Relaxed structures: Pm-3m Rb3AuO(110) on Fm-3m CaF2(110)

1 cell of Rb3AuO(110) on 2 of CaF2(110), with [001] along [001]; the film is strained by −0.7% and −0.7% in the plane and +0.6% along its normal. The learned potential PET-MAD placed the film on the substrate, for up to three pairs of terminations. DFT then relaxed up to 6 Å on each side of the interface, with the rest of the substrate held and the rest of the film rigid, and the same atoms of each slab alone.

The interface (6 Au, 20 Ca, 40 F, 6 O and 18 Rb atoms), relaxed in r2SCAN+rVV10:
90
Lattice="0 5.4269 0 -7.6747 0 0 0 0 56" pbc="T T F"
F -7.672 1.426 7.082
F -3.835 1.426 7.082
F -7.671 4 7.09
F -3.834 4 7.09
Ca -5.753 2.713 7.27
Ca -1.916 2.713 7.27
Ca -7.673 0 8.941
Ca -3.836 0 8.941
F -5.754 1.349 9.044
F -1.917 1.349 9.044
F -5.754 4.078 9.046
F -1.916 4.078 9.046
F -7.673 1.355 10.928
F -3.836 1.355 10.928
F -7.674 4.071 10.929
F -3.836 4.071 10.929
Ca -5.755 2.713 10.964
Ca -1.918 2.713 10.964
Ca -3.837 0 12.858
Ca 0 0 12.858
F -5.756 1.357 12.858
F -1.919 1.357 12.858
F -5.756 4.07 12.858
F -1.919 4.07 12.858
F -3.837 1.357 14.776
F 0 1.357 14.776
Ca -5.756 2.713 14.776
Ca -1.919 2.713 14.776
F -3.837 4.07 14.776
F 0 4.07 14.776
Ca -3.837 0 16.695
Ca 0 0 16.695
F -5.756 1.357 16.695
F -1.919 1.357 16.695
F -5.756 4.07 16.695
F -1.919 4.07 16.695
F -3.837 1.357 18.614
F 0 1.357 18.614
Ca -5.756 2.713 18.614
Ca -1.919 2.713 18.614
F -3.837 4.07 18.614
F 0 4.07 18.614
F -5.735 1.352 20.529
F -1.935 1.36 20.538
F -5.735 4.073 20.53
F -1.935 4.065 20.538
Ca -0.009 5.426 20.464
Ca -3.824 5.426 20.553
F -0.004 1.381 22.337
F -0.003 4.042 22.336
F -3.821 1.36 22.506
Ca -5.726 2.711 22.453
Ca -1.935 2.71 22.538
F -3.822 4.061 22.506
Ca -7.628 5.424 24.041
F -5.833 1.333 24.334
F -5.836 4.085 24.336
F -1.805 1.303 24.447
F -1.804 4.113 24.443
Ca -3.884 5.422 24.465
Rb -4.8 2.704 26.473
O -3.982 5.416 26.689
Rb -1.487 5.399 26.895
Au -7.551 2.685 28.562
Rb -5.092 5.41 29.259
Rb -1.058 5.398 30.364
Rb -6.584 2.685 31.834
Au -2.747 2.685 31.834
O -6.584 5.399 31.834
Rb -4.665 5.399 33.777
Rb -0.828 5.399 33.777
Au -6.584 2.685 35.72
Rb -2.747 2.685 35.72
O -2.747 5.399 35.72
Rb -4.665 5.399 37.663
Rb -0.828 5.399 37.663
Rb -6.584 2.685 39.606
Au -2.747 2.685 39.606
O -6.584 5.399 39.606
Rb -4.665 5.399 41.548
Rb -0.828 5.399 41.548
Au -6.584 2.685 43.491
Rb -2.747 2.685 43.491
O -2.747 5.399 43.491
Rb -4.928 5.399 45.163
Rb -1.028 5.404 45.645
Au -3.055 2.696 47.068
O -6.454 5.399 47.391
Rb -7.05 2.688 47.474
Rb -4.409 5.402 48.853

The strained slab of Pm-3m Rb3AuO(110) alone (6 Au, 6 O and 18 Rb atoms), relaxed in r2SCAN+rVV10:
30
Lattice="0 5.4269 0 -7.6747 0 0 0 0 35.84" pbc="T T F"
Rb -0.465 5.379 6.792
Rb -3.158 2.664 8.048
O -2.555 5.377 8.168
Au -6.829 2.666 8.533
Rb -4.794 5.371 9.943
Rb -1.054 5.383 10.412
Rb -6.545 2.661 12.081
Au -2.708 2.661 12.081
O -6.545 5.374 12.081
Rb -4.626 5.374 14.024
Rb -0.789 5.374 14.024
Au -6.545 2.661 15.967
Rb -2.708 2.661 15.967
O -2.708 5.374 15.967
Rb -4.626 5.374 17.91
Rb -0.789 5.374 17.91
Rb -6.545 2.661 19.852
Au -2.708 2.661 19.852
O -6.545 5.374 19.852
Rb -4.626 5.374 21.795
Rb -0.789 5.374 21.795
Au -6.545 2.661 23.738
Rb -2.708 2.661 23.738
O -2.708 5.374 23.738
Rb -4.888 5.374 25.41
Rb -0.988 5.379 25.892
Au -3.015 2.671 27.314
O -6.415 5.374 27.638
Rb -7.01 2.663 27.721
Rb -4.37 5.377 29.1
